Relaxed crystal structures

ScB2 (I41/amd), relaxed in r2SCAN:
{"group": "I4_1/amd", "origin": 1, "cell": {"a": 3.307, "c": 10.987}, "sites": [["Sc", "4a", 0, 0, 0], ["B", "8e", 0, 0, 0.4185]]}
